Relaxed surfaces of Al2Se3 (Cc)

Miller indices refer to the conventional cell with roughly a = 6.8 Å, b = 11.8 Å, c = 6.8 Å, beta = 109.0°. A slab's termination, or an adsorbate's site, needn't be the most stable one. Unless it was free, the lattice is the bulk crystal's, which may come from another functional.

A (110) slab (12 Al and 18 Se atoms), relaxed in r2SCAN with the first 12 atoms held:
30
Lattice="6.6869 0 0 -1.0689 6.7223 0 0 0 29.9181" pbc="T T F"
Se 1.244 0.425 11.729
Se 3.4 5.441 12.575
Se 0.057 3.619 13.556
Al 1.199 1.625 13.866
Se 3.519 1.975 14.516
Al 3.524 6.51 14.623
Se 0.134 0.192 15.523
Al 0.181 4.742 15.576
Se 2.408 5.271 16.408
Al 3.473 3.1 16.694
Se 5.793 3.45 17.344
Se 2.331 1.744 18.189
Se 3.978 3.37 6.934
Se 2.328 0.088 7.726
Al 2.633 4.941 8.155
Al 5.346 3.557 8.846
Se 4.698 5.865 9.076
Se 1.05 3.483 9.416
Al 2.312 1.424 9.651
Se 4.373 2.247 10.706
Al 5.602 0.197 11.169
Se 5.669 0.017 19.14
Al 5.652 4.686 19.404
Se 1.324 4.947 20.046
Al 2.53 2.837 20.203
Al 5.828 1.041 21.211
Se 4.726 3.273 21.157
Al 1.88 6.557 21.642
Se 1.41 1.609 22.03
Se 3.704 6.629 23.013

A (130) slab (16 Al and 24 Se atoms), relaxed in r2SCAN with the first 15 atoms held:
40
Lattice="6.6869 0 0 -3.2067 11.2492 0 0 0 27.4005" pbc="T T F"
Al 1.249 3.733 11.505
Al 2.267 0.179 11.58
Se 2.331 8.264 11.911
Se 4.588 0.806 11.968
Se 3.477 4.607 11.962
Al 2.455 10.213 13.152
Al 4.542 2.868 13.294
Se 0.175 3.496 13.682
Se -1.012 7.176 13.67
Se -2.004 11.013 13.73
Al 0.13 5.603 14.935
Al -0.888 9.157 14.86
Se 3.4 2.439 15.266
Se 2.45 6.23 15.323
Se 1.339 10.031 15.317
Se 0.318 7.213 7.034
Se 3.037 3.768 8.069
Al 1.692 5.736 8.307
Al 0.607 8.968 8.518
Se 2.312 10.503 8.535
Se 3.703 7.011 8.701
Al 4.373 4.92 9.639
Al 3.424 8.994 9.963
Se 0.071 5.358 10.195
Se 1.04 1.699 10.39
Se -0.909 9.331 10.391
Al 3.594 4.416 16.459
Al 2.38 8.266 16.605
Se -0.853 5.186 17.099
Se -2.038 8.998 17.079
Se 6.279 1.384 17.274
Al 0.339 3.414 18.373
Se 1.142 7.759 18.542
Al -2.353 10.959 18.516
Se 2.707 3.905 18.647
Al 4.472 2.12 18.972
Al 1.462 9.781 19.509
Se 3.043 0.265 19.574
Se -0.789 3.26 20.419
Se 3.371 10.39 20.587
